Orthorhombic BiAs3Se3O4 from first principles

BiAs3Se3O4 was built from Bi4Se3O4 (Amm2; itself a constructed crystal) by replacing 75% of the Bi by As in an ordered pattern.

How was it computed?
The geometry is from r2SCAN (VASP, 520 eV cutoff) under symmetry constraints. Single-point runs followed with the hybrid HSE06 (VASP). Values from PBEsol (VASP) and the machine-learned potential SevenNet-l3i5 follow a separate relaxation.

Computing times, on virtual CPUs of a shared Intel Xeon server
Method | k-points | One run
r2SCAN (VASP) | 4×9×9 | not given
r2SCAN (GPAW) | 4×9×9 | 12 min on 8 CPUs
PBEsol (VASP) | 4×9×9 | not given
r2SCAN+rVV10 (VASP) | 4×9×9 | not given
SCAN+rVV10 (VASP) | 4×9×9 | not given
HSE06 (VASP) | 2×5×5 | not given
SevenNet-l3i5 | n/a | under 1 s on 1 CPU
One run is the wall time to compute the 11-atom cell from scratch, at fixed geometry with those k-points, plus any analysis of its bands, orbitals and charges, which differs between methods.

A machine-learned potential finds that this structure, once disturbed, distorts and gains at least 183 meV per atom. Spin-orbit coupling is left out of the properties listed below, though the crystal holds Bi. The density of states is a broadened average over interpolated bands, and can be 20% or more from the value at the Fermi level itself.

Where are the atoms?
Orthorhombic, Amm2 (No. 38), with a = 7.998 Å, b = 3.610 Å, c = 13.149 Å
O 2a (0, 0, 0.5841), 2b (1/2, 0, 0.6183), 4c (0.271, 0, 0.0914)
Se 2a (0, 0, 0.2826), 4c (0.351, 0, 0.3338)
Bi 2a (0, 0, 0.9973)
As 2b (1/2, 0, 0.0444), 4c (0.240, 0, 0.6969)

What is known of its stability?
At 0 K, SevenNet-l3i5 finds it unstable, with imaginary vibration at the zone centre (down to 229i cm⁻¹).

What does the calculation predict?
Property | Method and value
Band gap (eV) | r2SCAN gives 0.25, HSE06 gives 0.62, PBEsol gives 0.00
Formation energy (eV/atom) | r2SCAN gives −0.487, PBEsol gives −0.573, SevenNet-l3i5 gives −0.548
Volume per atom (Å³) | r2SCAN gives 17.26, PBEsol gives 16.52, SevenNet-l3i5 gives 17.15
Density of states within 0.4 eV of E_F (states/eV per atom) | PBEsol gives 0.10